Relaxed crystal structures

Sr2MgIn2N4 (P4/mmm), relaxed in r2SCAN:
{"group": "P4/mmm", "cell": {"a": 4.219, "c": 10.891}, "sites": [["Sr", "2g", 0, 0, 0.1951], ["Mg", "1c", 0.5, 0.5, 0], ["In", "1b", 0, 0, 0.5], ["In", "1d", 0.5, 0.5, 0.5], ["N", "4i", 0, 0.5, 0.0598]]}

Sr2MgIn2N4 (C2/m), relaxed in r2SCAN:
{"group": "C2/m", "cell": {"a": 12.839, "b": 7.397, "c": 6.27, "beta": 90.84}, "sites": [["Sr", "2a", 0, 0, 0], ["Sr", "2b", 0, 0.5, 0], ["Sr", "4e", 0.25, 0.25, 0], ["Mg", "4i", 0.1747, 0.5, 0.624], ["In", "8j", 0.4072, 0.2644, 0.6147], ["N", "4i", 0.1713, 0, 0.2397], ["N", "4i", 0.163, 0.5, 0.2784], ["N", "8j", 0.4222, 0.2326, 0.2694]]}

Sr3In2N4 (C2/c), no spin, relaxed in r2SCAN:
{"group": "C2/c", "cell": {"a": 11.508, "b": 9.125, "c": 6.096, "beta": 90.75}, "sites": [["Sr", "8f", 0.1141, 0.1366, 0.5511], ["Sr", "4e", 0, 0.3958, 0.25], ["In", "8f", 0.2963, 0.1189, 0.1006], ["N", "8f", 0.1134, 0.1722, 0.0128], ["N", "8f", 0.3445, 0.0862, 0.4427]]}

Sr2MgIn2N4 (C2/m), relaxed in r2SCAN:
{"group": "C2/m", "cell": {"a": 6.226, "b": 3.579, "c": 26.768, "beta": 96.15}, "sites": [["Sr", "4i", 0.0545, 0, 0.1197], ["Sr", "4i", 0.1977, 0, 0.4264], ["Mg", "4i", 0.3192, 0, 0.9686], ["In", "4i", 0.4343, 0, 0.2205], ["In", "4i", 0.4827, 0, 0.3257], ["N", "4i", 0.1661, 0, 0.6357], ["N", "4i", 0.2499, 0, 0.8179], ["N", "4i", 0.3576, 0, 0.0525], ["N", "4i", 0.4393, 0, 0.5173]]}

Sr2MgIn2N4 (P-6m2), relaxed in r2SCAN:
{"group": "P-6m2", "cell": {"a": 3.522, "c": 13.287}, "sites": [["Sr", "2h", "1/3", "2/3", 0.1905], ["Mg", "1e", "2/3", "1/3", 0], ["In", "2g", 0, 0, 0.3947], ["N", "2g", 0, 0, 0.0635], ["N", "2i", "2/3", "1/3", 0.3164]]}

Sr2MgIn2N4 (C2/c), relaxed in r2SCAN:
{"group": "C2/c", "cell": {"a": 11.451, "b": 9.266, "c": 5.573, "beta": 93.02}, "sites": [["Sr", "8f", 0.1056, 0.1446, 0.5072], ["Mg", "4e", 0, 0.4567, 0.25], ["In", "8f", 0.3104, 0.1214, 0.0773], ["N", "8f", 0.1227, 0.156, 0.0158], ["N", "8f", 0.3783, 0.0811, 0.4502]]}

Sr2MgIn2N4 (P21/m), relaxed in r2SCAN:
{"group": "P2_1/m", "cell": {"a": 6.151, "b": 3.573, "c": 53.827, "beta": 89.54}, "sites": [["Sr", "2e", 0.2488, 0.25, 0.0164], ["Sr", "2e", 0.2539, 0.25, 0.0836], ["Sr", "2e", 0.7433, 0.75, 0.0627], ["Sr", "2e", 0.2701, 0.25, 0.229], ["Sr", "2e", 0.7705, 0.75, 0.2291], ["Sr", "2e", 0.2598, 0.25, 0.3812], ["Sr", "2e", 0.7597, 0.75, 0.3812], ["Sr", "2e", 0.25, 0.25, 0.5], ["Mg", "2e", 0.9229, 0.25, 0.425], ["Mg", "2e", 0.4229, 0.75, 0.425], ["Mg", "2e", 0.5865, 0.25, 0.4562], ["Mg", "2e", 0.0865, 0.75, 0.4562], ["In", "2e", 0.9298, 0.25, 0.1273], ["In", "2e", 0.4657, 0.75, 0.1262], ["In", "2e", 0.9387, 0.25, 0.1789], ["In", "2e", 0.4425, 0.75, 0.1789], ["In", "2e", 0.6, 0.25, 0.2792], ["In", "2e", 0.1002, 0.75, 0.2792], ["In", "2e", 0.5963, 0.25, 0.3311], ["In", "2e", 0.0963, 0.75, 0.3311], ["N", "2e", 0.6487, 0.25, 0.0214], ["N", "2e", 0.8477, 0.25, 0.0213], ["N", "2e", 0.1428, 0.75, 0.0501], ["N", "2e", 0.3503, 0.75, 0.0505], ["N", "2e", 0.6203, 0.25, 0.1042], ["N", "2e", 0.1124, 0.75, 0.1114], ["N", "2e", 0.6047, 0.25, 0.1982], ["N", "2e", 0.1073, 0.75, 0.1978], ["N", "2e", 0.9347, 0.25, 0.26], ["N", "2e", 0.4348, 0.75, 0.26], ["N", "2e", 0.9283, 0.25, 0.3503], ["N", "2e", 0.4283, 0.75, 0.3503], ["N", "2e", 0.5898, 0.25, 0.4145], ["N", "2e", 0.0898, 0.75, 0.4145], ["N", "2e", 0.9196, 0.25, 0.4667], ["N", "2e", 0.4196, 0.75, 0.4667]]}

Sr2MgIn2N4 (C2/m), relaxed in r2SCAN:
{"group": "C2/m", "cell": {"a": 6.223, "b": 3.573, "c": 26.418, "beta": 92.7}, "sites": [["Sr", "4i", 0.0235, 0, 0.1208], ["Sr", "4i", 0.0946, 0, 0.4305], ["Mg", "4i", 0.3273, 0, 0.9683], ["In", "4i", 0.3773, 0, 0.2225], ["In", "4i", 0.3993, 0, 0.3286], ["N", "4i", 0.2598, 0, 0.6325], ["N", "4i", 0.297, 0, 0.8163], ["N", "4i", 0.3441, 0, 0.053], ["N", "4i", 0.4152, 0, 0.4866]]}

Sr2MgIn2N4 (C2/m), relaxed in r2SCAN:
{"group": "C2/m", "cell": {"a": 6.224, "b": 3.567, "c": 105.565, "beta": 89.44}, "sites": [["Sr", "2a", 0, 0, 0], ["Sr", "2d", 0, 0.5, 0.5], ["Sr", "4i", 0.7811, 0, 0.0346], ["Sr", "4i", 0.5584, 0, 0.0693], ["Sr", "4i", 0.5554, 0, 0.1468], ["Sr", "4i", 0.5425, 0, 0.2242], ["Sr", "4i", 0.5297, 0, 0.3017], ["Sr", "4i", 0.5167, 0, 0.3792], ["Sr", "4i", 0.5086, 0, 0.4396], ["Mg", "4i", 0.1804, 0, 0.4015], ["Mg", "4i", 0.8453, 0, 0.4173], ["Mg", "4i", 0.1718, 0, 0.4619], ["Mg", "4i", 0.8368, 0, 0.4777], ["In", "4i", 0.2301, 0, 0.0947], ["In", "4i", 0.2265, 0, 0.1213], ["In", "4i", 0.8844, 0, 0.1722], ["In", "4i", 0.88, 0, 0.1987], ["In", "4i", 0.2051, 0, 0.2497], ["In", "4i", 0.2007, 0, 0.2762], ["In", "4i", 0.8588, 0, 0.3272], ["In", "4i", 0.8545, 0, 0.3537], ["N", "4i", 0.308, 0, 0.014], ["N", "4i", 0.4731, 0, 0.0205], ["N", "4i", 0.0896, 0, 0.0485], ["N", "4i", 0.2539, 0, 0.055], ["N", "4i", 0.8987, 0, 0.0849], ["N", "4i", 0.8914, 0, 0.1309], ["N", "4i", 0.2195, 0, 0.1624], ["N", "4i", 0.2119, 0, 0.2084], ["N", "4i", 0.8732, 0, 0.24], ["N", "4i", 0.8656, 0, 0.2859], ["N", "4i", 0.1938, 0, 0.3175], ["N", "4i", 0.1863, 0, 0.3634], ["N", "4i", 0.8485, 0, 0.3961], ["N", "4i", 0.1772, 0, 0.4227], ["N", "4i", 0.8399, 0, 0.4565], ["N", "4i", 0.1687, 0, 0.4831]]}

Sr2MgIn2N4 (Cm), relaxed in r2SCAN:
{"group": "Cm", "cell": {"a": 6.226, "b": 3.563, "c": 26.426, "beta": 92.69}, "sites": [["Sr", "2a", 0.4066, 0, 0.0696], ["Sr", "2a", 0.4674, 0, 0.311], ["Sr", "2a", 0.5285, 0, 0.6208], ["Sr", "2a", 0.6004, 0, 0.9307], ["Mg", "2a", 0.1014, 0, 0.1585], ["Mg", "2a", 0.7823, 0, 0.2218], ["In", "2a", 0.1541, 0, 0.4128], ["In", "2a", 0.1749, 0, 0.5188], ["In", "2a", 0.8819, 0, 0.7227], ["In", "2a", 0.904, 0, 0.8288], ["N", "2a", 0.0885, 0, 0.0131], ["N", "2a", 0.9185, 0, 0.9873], ["N", "2a", 0.7659, 0, 0.1371], ["N", "2a", 0.1191, 0, 0.2431], ["N", "2a", 0.8128, 0, 0.3739], ["N", "2a", 0.8492, 0, 0.5577], ["N", "2a", 0.2077, 0, 0.6839], ["N", "2a", 0.2448, 0, 0.8677]]}

Sr2MgIn2N4 (P21/c), relaxed in r2SCAN:
{"group": "P2_1/a", "cell": {"a": 6.2, "b": 3.585, "c": 26.654, "beta": 95.77}, "sites": [["Sr", "4e", 0.321, 0.9541, 0.0711], ["Sr", "4e", 0.4478, 0.0001, 0.3798], ["Mg", "4e", 0.8196, 0, 0.4685], ["In", "4e", 0.0255, 0.0048, 0.173], ["In", "4e", 0.0707, -0.0008, 0.2785], ["N", "4e", 0.6752, 0.0077, 0.1343], ["N", "4e", 0.7541, 0.0001, 0.3172], ["N", "4e", 0.1439, 0, 0.4473], ["N", "4e", 0.9614, 0.1117, 0.0142]]}

SrMg2N2 (P-3m1), no spin, relaxed in r2SCAN:
{"group": "P-3m1", "cell": {"a": 3.612, "c": 6.345}, "sites": [["Sr", "1a", 0, 0, 0], ["Mg", "2d", "1/3", "2/3", 0.6307], ["N", "2d", "1/3", "2/3", 0.2805]]}

Sr2MgIn2N4 (C2/m), relaxed in r2SCAN:
{"group": "C2/m", "cell": {"a": 12.278, "b": 3.584, "c": 13.376, "beta": 92.37}, "sites": [["Sr", "4i", 0.0416, 0, 0.3489], ["Sr", "4i", 0.2351, 0, 0.7906], ["Mg", "4i", 0.1631, 0, 0.0237], ["In", "4i", 0.3037, 0, 0.4231], ["In", "4i", 0.4851, 0, 0.1462], ["N", "4i", 0.0898, 0, 0.1638], ["N", "4i", 0.3082, 0, 0.5899], ["N", "4i", 0.3368, 0, 0.0586], ["N", "4i", 0.4008, 0, 0.2975]]}

Sr3In2N4 (C2/m), no spin, relaxed in r2SCAN:
{"group": "C2/m", "cell": {"a": 12.433, "b": 3.723, "c": 9.836, "beta": 132.59}, "sites": [["Sr", "2a", 0, 0, 0], ["Sr", "4i", 0.391, 0, 0.2056], ["In", "4i", 0.7356, 0, 0.3621], ["N", "4i", 0.1082, 0, 0.3372], ["N", "4i", 0.7077, 0, 0.1243]]}
